Relaxed structures from a DFT study of Zn on Ga's site at the Ga core of the 90° Shockley partial in GaP (F-43m)

They can include metastable forms and reference structures, such as a clean host or a free molecule. Learned potentials proposed many of the starting structures, and made any amorphous part.

The host alone in the dipole's cell (288 Ga and 288 P atoms), relaxed in r2SCAN:
576
Lattice="18.8726 -18.9398 0.0166 21.1277 18.9398 -0.0294 0 0 15.4207" pbc="T T T"
Ga 21.845 -15.378 0.011
P 15.072 -13.01 0.01
P 21.748 -13.015 0.007
Ga 17.306 -12.219 0.011
P 10.559 -9.854 0.021
P 17.277 -9.854 0.008
Ga 19.509 -9.07 0.006
P 19.546 -6.705 0.006
P 26.159 -6.719 0.001
Ga 28.375 -5.966 0.021
Ga 8.265 -5.873 0.016
Ga 21.774 -5.915 0.003
P 28.439 -3.596 0.016
P 34.831 -3.647 -0.008
P 8.175 -3.514 0.013
P 21.899 -3.549 0
Ga 3.654 -2.753 0.013
Ga 17.499 -2.754 0
P 17.838 -0.405 0
Ga 1.047 0.399 0.014
Ga 7.591 0.391 0.048
P 34.078 2.716 0.003
P 20.339 2.761 -0.004
P 13.815 2.886 -0.008
Ga 16.006 3.606 0
Ga 22.578 3.564 -0.007
Ga 36.305 3.566 -0.013
P 16.075 5.949 0.006
P 22.684 5.924 -0.002
P 29.432 5.868 0.034
Ga 18.279 6.721 -0.001
Ga 24.924 6.707 0.003
Ga 31.677 6.693 0
P 11.668 9.047 -0.011
P 18.296 9.074 0.003
P 24.956 9.073 -0.001
Ga 13.876 9.809 0.026
Ga 20.505 9.868 -0.005
Ga 27.192 9.868 0.01
P 20.463 12.229 -0.01
P 27.165 12.237 -0.006
Ga 16.047 12.943 -0.006
Ga 22.678 13.022 -0.012
P 22.564 15.382 -0.023
Ga 18.121 16.15 -0.022
P 3.294 -0.399 0.067
Ga 29.416 3.478 0.089
P 13.85 12.157 0.068
Ga 30.658 -2.895 0.224
Ga 13.39 0.586 0.232
P 31.261 -0.601 0.749
Ga 11.165 0.583 1.292
P 33.326 -0.6 1.642
P 11.774 -3.425 1.788
P 10.554 2.829 1.824
P 16.321 -16.168 1.934
Ga 18.541 -15.369 1.938
P 18.428 -13.011 1.935
P 25.041 -12.983 1.913
Ga 13.914 -12.249 1.939
Ga 20.647 -12.224 1.934
P 13.91 -9.863 1.933
P 20.613 -9.863 1.931
P 27.218 -9.863 1.915
Ga 16.156 -9.066 1.937
Ga 22.828 -9.07 1.931
Ga 29.439 -9.144 1.928
P 29.431 -6.808 1.936
P 16.197 -6.694 1.94
P 22.858 -6.712 1.929
P 9.451 -6.627 1.938
Ga 18.445 -5.913 1.935
Ga 25.074 -5.939 1.927
Ga 11.712 -5.811 1.873
P 25.168 -3.576 1.922
P 4.823 -3.527 1.948
P 18.574 -3.547 1.938
Ga 33.749 -2.923 1.932
Ga 27.381 -2.824 1.937
Ga 14.126 -2.695 1.903
Ga 20.821 -2.748 1.925
P 27.708 -0.462 1.867
P 21.149 -0.394 1.906
Ga 23.411 0.407 1.857
Ga 37.75 0.412 1.893
P 4.07 2.763 1.92
P 17.045 2.76 1.927
P 23.7 2.76 1.91
Ga 32.837 3.438 1.932
Ga 25.978 3.525 1.919
Ga 6.241 3.609 1.889
Ga 19.258 3.557 1.927
Ga 12.717 3.668 1.898
P 32.793 5.842 1.919
P 19.362 5.918 1.927
P 26.056 5.899 1.924
P 12.764 5.996 1.924
Ga 8.368 6.737 1.873
Ga 14.979 6.714 1.933
Ga 21.58 6.717 1.926
P 14.985 9.058 1.95
P 21.614 9.081 1.925
P 28.336 9.069 1.938
Ga 17.187 9.843 1.932
Ga 23.839 9.875 1.925
P 17.148 12.198 1.931
P 23.811 12.241 1.919
Ga 19.345 13.002 1.92
Ga 26.04 13.048 1.924
P 19.231 15.362 1.906
Ga 21.424 16.17 1.903
P 21.102 18.531 1.905
Ga 9.441 -9.022 1.952
Ga 31.626 -6.059 2.039
Ga 7.057 -2.682 1.979
P 14.64 -0.381 1.977
Ga 4.446 0.407 1.978
Ga 16.837 0.396 1.952
Ga 28.311 6.679 1.965
P 6.732 -0.328 2.098
P 30.49 2.657 2.067
P 31.586 -3.719 2.172
Ga 29.859 0.367 2.377
P 11.318 -0.348 3.521
Ga 26.602 0.386 3.746
Ga 34.297 0.389 3.716
Ga 26.117 -9.115 3.847
P 12.815 -6.629 3.834
Ga 24.119 -2.767 3.846
Ga 10.758 -2.64 3.768
P 24.396 -0.408 3.82
P 36.592 -0.414 3.76
Ga 1.069 0.404 3.84
P 34.049 2.739 3.837
P 13.745 2.764 3.813
P 7.282 2.887 3.837
Ga 15.952 3.543 3.849
Ga 22.591 3.559 3.843
Ga 36.299 3.554 3.825
Ga 9.479 3.654 3.768
P 22.697 5.926 3.848
P 9.467 5.994 3.794
Ga 11.672 6.741 3.849
Ga 24.937 6.716 3.85
P 24.977 9.091 3.848
P 20.456 12.217 3.847
P 27.22 12.293 3.846
Ga 22.669 13.012 3.843
P 22.55 15.372 3.833
Ga 18.121 16.17 3.825
P 19.647 -16.174 3.864
Ga 21.855 -15.378 3.867
P 15.068 -13.022 3.862
P 21.745 -13.021 3.861
Ga 17.303 -12.227 3.861
Ga 23.95 -12.231 3.855
P 10.56 -9.862 3.873
P 17.279 -9.863 3.86
P 23.909 -9.877 3.856
Ga 19.509 -9.076 3.858
Ga 12.794 -9.022 3.854
P 26.117 -6.774 3.855
P 19.549 -6.712 3.857
Ga 28.337 -6.092 3.862
Ga 15.083 -5.871 3.866
Ga 21.774 -5.917 3.855
Ga 8.338 -5.767 3.872
P 28.33 -3.77 3.851
P 21.895 -3.555 3.85
P 34.838 -3.621 3.877
P 15.182 -3.501 3.874
P 8.358 -3.355 3.874
Ga 3.632 -2.763 3.864
Ga 17.474 -2.738 3.864
P 3.296 -0.405 3.862
P 17.833 -0.39 3.913
Ga 13.529 0.386 3.886
Ga 20.087 0.404 3.865
P 27.075 2.716 3.871
P 20.351 2.761 3.85
P 16.046 5.905 3.859
P 29.427 5.861 3.919
Ga 18.257 6.693 3.854
Ga 31.679 6.681 3.856
P 11.665 9.077 3.856
P 18.285 9.052 3.855
Ga 13.885 9.8 3.885
Ga 20.494 9.855 3.852
Ga 27.218 9.905 3.858
P 13.868 12.138 3.925
Ga 16.047 12.96 3.865
Ga 29.401 3.472 3.985
Ga 30.445 -2.923 4.102
Ga 7.727 0.58 4.098
P 29.878 -0.614 4.646
Ga 9.947 0.576 5.162
P 27.803 -0.606 5.513
P 33.419 -0.465 5.691
Ga 37.726 0.402 5.699
P 10.522 2.822 5.679
Ga 12.724 3.573 5.748
Ga 8.373 6.73 5.738
P 21.114 18.541 5.733
P 16.3 -16.176 5.784
Ga 18.527 -15.38 5.79
P 18.419 -13.018 5.791
P 25.04 -12.982 5.795
Ga 13.948 -12.211 5.79
Ga 20.641 -12.232 5.79
P 20.606 -9.87 5.788
P 27.22 -9.864 5.776
P 13.926 -9.838 5.778
Ga 16.169 -9.058 5.786
Ga 22.82 -9.079 5.781
Ga 29.435 -9.123 5.802
Ga 9.441 -9.026 5.8
P 29.43 -6.784 5.811
P 16.209 -6.693 5.78
P 22.846 -6.723 5.784
P 9.45 -6.632 5.798
Ga 25.062 -5.964 5.783
Ga 18.453 -5.913 5.784
Ga 11.708 -5.814 5.78
P 4.8 -3.553 5.784
P 18.584 -3.552 5.78
P 25.135 -3.61 5.782
P 11.761 -3.424 5.778
Ga 27.343 -2.915 5.762
Ga 20.829 -2.753 5.78
Ga 33.73 -2.832 5.789
Ga 7.019 -2.696 5.783
Ga 14.084 -2.675 5.823
P 21.159 -0.4 5.786
Ga 4.29 0.398 5.82
Ga 16.685 0.404 5.833
Ga 23.388 0.417 5.766
P 4.064 2.767 5.783
P 17.025 2.757 5.782
P 23.683 2.769 5.779
Ga 19.251 3.546 5.775
Ga 32.92 3.545 5.804
Ga 6.244 3.61 5.787
Ga 25.947 3.553 5.774
P 12.753 5.93 5.763
P 19.358 5.911 5.78
P 26.045 5.919 5.785
P 32.842 5.913 5.781
Ga 14.962 6.691 5.789
Ga 21.579 6.707 5.775
Ga 28.297 6.703 5.82
P 14.979 9.04 5.808
P 21.611 9.071 5.777
P 28.33 9.085 5.793
Ga 17.185 9.827 5.783
Ga 23.837 9.863 5.776
P 17.153 12.18 5.782
P 23.803 12.227 5.769
Ga 19.344 13.007 5.772
Ga 26.029 13.029 5.768
P 19.23 15.371 5.757
Ga 21.426 16.177 5.759
Ga 31.635 -6.047 5.865
P 31.604 -3.705 5.95
P 6.479 -0.382 5.856
P 14.39 -0.324 5.942
P 30.685 2.704 5.927
Ga 31.283 0.409 6.231
P 9.794 -0.373 7.371
Ga 10.402 -2.665 7.616
P 24.549 -0.407 7.632
Ga 26.852 0.389 7.583
Ga 34.533 0.374 7.571
Ga 9.495 3.625 7.623
P 19.639 -16.176 7.72
Ga 21.846 -15.378 7.722
P 15.072 -13.01 7.721
P 21.749 -13.015 7.718
Ga 17.306 -12.219 7.721
Ga 23.946 -12.191 7.71
P 10.559 -9.854 7.731
P 17.277 -9.854 7.718
P 23.921 -9.841 7.711
Ga 19.509 -9.07 7.716
Ga 26.138 -9.075 7.702
Ga 12.803 -9.046 7.71
P 12.843 -6.669 7.688
P 19.546 -6.705 7.716
P 26.159 -6.719 7.712
Ga 28.375 -5.966 7.731
Ga 8.265 -5.873 7.726
Ga 15.103 -5.898 7.711
Ga 21.774 -5.915 7.713
P 28.439 -3.596 7.726
P 34.831 -3.647 7.702
P 8.175 -3.513 7.723
P 15.23 -3.538 7.706
P 21.899 -3.549 7.711
Ga 3.654 -2.753 7.723
Ga 17.499 -2.754 7.711
Ga 24.129 -2.755 7.704
P 17.838 -0.405 7.711
P 36.736 -0.421 7.659
Ga 1.047 0.399 7.725
Ga 20.068 0.405 7.695
P 27.112 2.736 7.676
P 34.078 2.716 7.714
P 7.333 2.775 7.693
P 20.339 2.761 7.706
P 13.815 2.886 7.702
Ga 16.006 3.606 7.71
Ga 22.578 3.564 7.704
Ga 36.305 3.567 7.698
P 16.075 5.949 7.716
P 22.685 5.924 7.708
P 29.432 5.868 7.744
P 9.463 5.967 7.66
Ga 11.674 6.708 7.688
Ga 18.279 6.721 7.709
Ga 24.924 6.707 7.713
Ga 31.677 6.693 7.711
P 11.668 9.047 7.7
P 18.296 9.074 7.713
P 24.956 9.073 7.709
Ga 13.876 9.809 7.737
Ga 20.505 9.868 7.705
Ga 27.192 9.868 7.72
P 20.464 12.229 7.701
P 27.165 12.237 7.704
Ga 16.047 12.943 7.704
Ga 22.678 13.022 7.698
P 22.565 15.382 7.688
Ga 18.121 16.15 7.689
P 3.294 -0.399 7.777
Ga 7.591 0.391 7.758
Ga 29.416 3.479 7.799
P 13.85 12.157 7.779
Ga 30.658 -2.895 7.935
Ga 13.39 0.587 7.942
P 31.261 -0.601 8.46
Ga 11.165 0.583 9.002
P 33.326 -0.6 9.352
P 11.774 -3.426 9.498
P 10.554 2.829 9.534
P 16.321 -16.168 9.645
Ga 18.541 -15.369 9.649
P 18.428 -13.011 9.646
P 25.041 -12.983 9.623
Ga 13.914 -12.249 9.65
Ga 20.647 -12.224 9.644
P 13.91 -9.863 9.644
P 20.613 -9.863 9.641
P 27.218 -9.863 9.626
Ga 16.156 -9.066 9.648
Ga 22.828 -9.07 9.641
Ga 29.439 -9.144 9.639
P 29.431 -6.808 9.646
P 22.858 -6.712 9.639
P 9.451 -6.627 9.649
Ga 18.445 -5.913 9.645
Ga 25.074 -5.939 9.637
Ga 11.712 -5.811 9.584
P 25.168 -3.576 9.632
P 18.574 -3.547 9.649
Ga 33.749 -2.923 9.643
Ga 27.381 -2.824 9.647
Ga 14.126 -2.695 9.614
Ga 20.821 -2.748 9.635
P 27.708 -0.462 9.578
P 21.149 -0.394 9.617
Ga 23.411 0.407 9.567
Ga 37.75 0.412 9.603
P 4.07 2.763 9.631
P 17.045 2.76 9.637
P 23.7 2.76 9.621
Ga 32.837 3.438 9.642
Ga 25.979 3.525 9.629
Ga 6.241 3.609 9.599
Ga 19.258 3.557 9.637
Ga 12.717 3.668 9.608
P 32.793 5.842 9.63
P 19.362 5.918 9.637
P 26.056 5.899 9.635
P 12.764 5.996 9.635
Ga 8.368 6.737 9.583
Ga 14.979 6.714 9.644
Ga 21.58 6.717 9.636
P 21.614 9.081 9.635
P 28.336 9.069 9.648
Ga 17.187 9.843 9.642
Ga 23.839 9.875 9.635
P 17.148 12.198 9.641
P 23.811 12.241 9.629
Ga 19.345 13.002 9.63
Ga 26.04 13.048 9.634
P 19.231 15.362 9.617
Ga 21.424 16.17 9.614
P 21.102 18.531 9.615
Ga 9.441 -9.022 9.662
P 16.197 -6.694 9.651
Ga 31.626 -6.059 9.75
P 4.823 -3.527 9.658
Ga 7.057 -2.682 9.689
P 14.64 -0.381 9.687
Ga 4.446 0.407 9.688
Ga 16.837 0.396 9.662
Ga 28.311 6.679 9.675
P 14.985 9.058 9.66
P 6.732 -0.328 9.809
P 30.49 2.657 9.777
P 31.586 -3.719 9.883
Ga 29.859 0.367 10.088
P 11.318 -0.348 11.231
Ga 34.297 0.389 11.426
P 12.815 -6.629 11.544
Ga 10.758 -2.64 11.478
P 24.396 -0.408 11.53
P 36.592 -0.414 11.47
Ga 1.069 0.404 11.55
Ga 26.602 0.385 11.457
P 34.049 2.739 11.548
P 13.745 2.764 11.524
P 7.282 2.887 11.547
Ga 36.299 3.554 11.535
Ga 9.479 3.654 11.479
P 9.467 5.994 11.505
P 22.55 15.371 11.543
Ga 18.121 16.17 11.536
P 19.647 -16.174 11.574
Ga 21.855 -15.378 11.578
P 15.068 -13.022 11.572
P 21.745 -13.021 11.572
Ga 17.303 -12.227 11.572
Ga 23.95 -12.231 11.565
P 10.56 -9.862 11.583
P 17.279 -9.863 11.57
P 23.909 -9.877 11.566
Ga 19.509 -9.076 11.569
Ga 26.117 -9.115 11.558
Ga 12.794 -9.022 11.564
P 26.117 -6.774 11.565
P 19.549 -6.712 11.568
Ga 28.337 -6.092 11.573
Ga 15.083 -5.871 11.576
Ga 21.774 -5.917 11.565
Ga 8.338 -5.767 11.583
P 28.33 -3.77 11.562
P 21.895 -3.555 11.561
P 34.838 -3.621 11.587
P 15.182 -3.501 11.584
P 8.358 -3.355 11.585
Ga 3.632 -2.763 11.575
Ga 24.119 -2.767 11.556
Ga 17.474 -2.738 11.574
P 3.296 -0.404 11.572
P 17.833 -0.39 11.623
Ga 13.529 0.386 11.597
Ga 20.087 0.404 11.575
P 27.076 2.716 11.582
P 20.351 2.761 11.561
Ga 15.952 3.543 11.559
Ga 22.591 3.559 11.553
P 16.046 5.905 11.569
P 22.697 5.926 11.558
P 29.427 5.861 11.629
Ga 11.672 6.741 11.56
Ga 18.257 6.693 11.564
Ga 24.937 6.716 11.56
Ga 31.679 6.681 11.566
P 11.665 9.077 11.567
P 18.285 9.052 11.565
P 24.977 9.091 11.559
Ga 13.885 9.8 11.595
Ga 20.494 9.855 11.562
Ga 27.218 9.905 11.568
P 13.868 12.138 11.636
P 20.456 12.217 11.557
P 27.22 12.293 11.557
Ga 16.047 12.96 11.575
Ga 22.669 13.012 11.554
Ga 29.401 3.472 11.695
Ga 30.445 -2.923 11.813
Ga 7.727 0.58 11.808
P 29.878 -0.614 12.356
Ga 9.947 0.576 12.873
P 27.803 -0.606 13.223
P 33.419 -0.465 13.401
Ga 37.726 0.402 13.41
P 10.522 2.822 13.39
Ga 8.373 6.73 13.448
P 21.114 18.541 13.443
P 16.3 -16.176 13.495
Ga 18.527 -15.38 13.5
P 18.419 -13.018 13.502
P 25.04 -12.982 13.505
Ga 13.948 -12.211 13.5
Ga 20.64 -12.232 13.5
P 20.606 -9.87 13.499
P 27.22 -9.864 13.486
P 13.926 -9.838 13.489
Ga 16.169 -9.058 13.496
Ga 22.82 -9.079 13.492
Ga 29.435 -9.123 13.512
Ga 9.441 -9.026 13.511
P 29.43 -6.784 13.521
P 16.209 -6.693 13.491
P 22.846 -6.723 13.494
P 9.45 -6.632 13.508
Ga 25.062 -5.964 13.493
Ga 18.453 -5.913 13.494
Ga 11.708 -5.814 13.49
P 4.8 -3.553 13.495
P 18.584 -3.552 13.49
P 25.135 -3.61 13.492
P 11.761 -3.424 13.488
Ga 27.343 -2.915 13.472
Ga 20.829 -2.753 13.49
Ga 33.73 -2.832 13.499
Ga 7.019 -2.696 13.493
Ga 14.085 -2.676 13.533
P 21.159 -0.4 13.496
Ga 4.29 0.398 13.53
Ga 16.685 0.404 13.543
Ga 23.388 0.417 13.477
P 4.064 2.767 13.493
P 17.025 2.757 13.492
P 23.683 2.769 13.489
Ga 19.251 3.546 13.485
Ga 32.92 3.545 13.514
Ga 6.244 3.61 13.497
Ga 12.724 3.573 13.458
Ga 25.947 3.553 13.484
P 12.753 5.93 13.473
P 19.358 5.911 13.49
P 26.045 5.919 13.495
P 32.842 5.912 13.491
Ga 14.962 6.691 13.499
Ga 21.579 6.707 13.486
Ga 28.297 6.703 13.53
P 14.979 9.04 13.519
P 21.611 9.071 13.488
P 28.33 9.085 13.503
Ga 17.185 9.827 13.493
Ga 23.837 9.862 13.486
P 17.153 12.18 13.492
P 23.802 12.227 13.48
Ga 19.344 13.007 13.482
Ga 26.029 13.029 13.479
P 19.23 15.371 13.468
Ga 21.426 16.177 13.469
Ga 31.635 -6.047 13.575
P 6.479 -0.382 13.566
P 30.685 2.704 13.637
P 31.604 -3.705 13.66
P 14.39 -0.324 13.652
Ga 31.283 0.409 13.942
P 9.794 -0.373 15.082
Ga 10.402 -2.665 15.326
P 24.549 -0.407 15.342
Ga 26.853 0.389 15.294
Ga 34.533 0.374 15.282
Ga 9.495 3.625 15.334
P 19.639 -16.176 15.43
Ga 23.946 -12.191 15.421
P 23.921 -9.841 15.421
Ga 26.138 -9.075 15.413
Ga 12.803 -9.046 15.42
P 12.843 -6.669 15.398
Ga 15.103 -5.898 15.421
P 15.23 -3.538 15.416
Ga 24.129 -2.755 15.414
P 36.736 -0.421 15.369
Ga 20.068 0.405 15.405
P 27.112 2.736 15.387
P 7.333 2.775 15.403
P 9.463 5.967 15.37
Ga 11.674 6.708 15.399
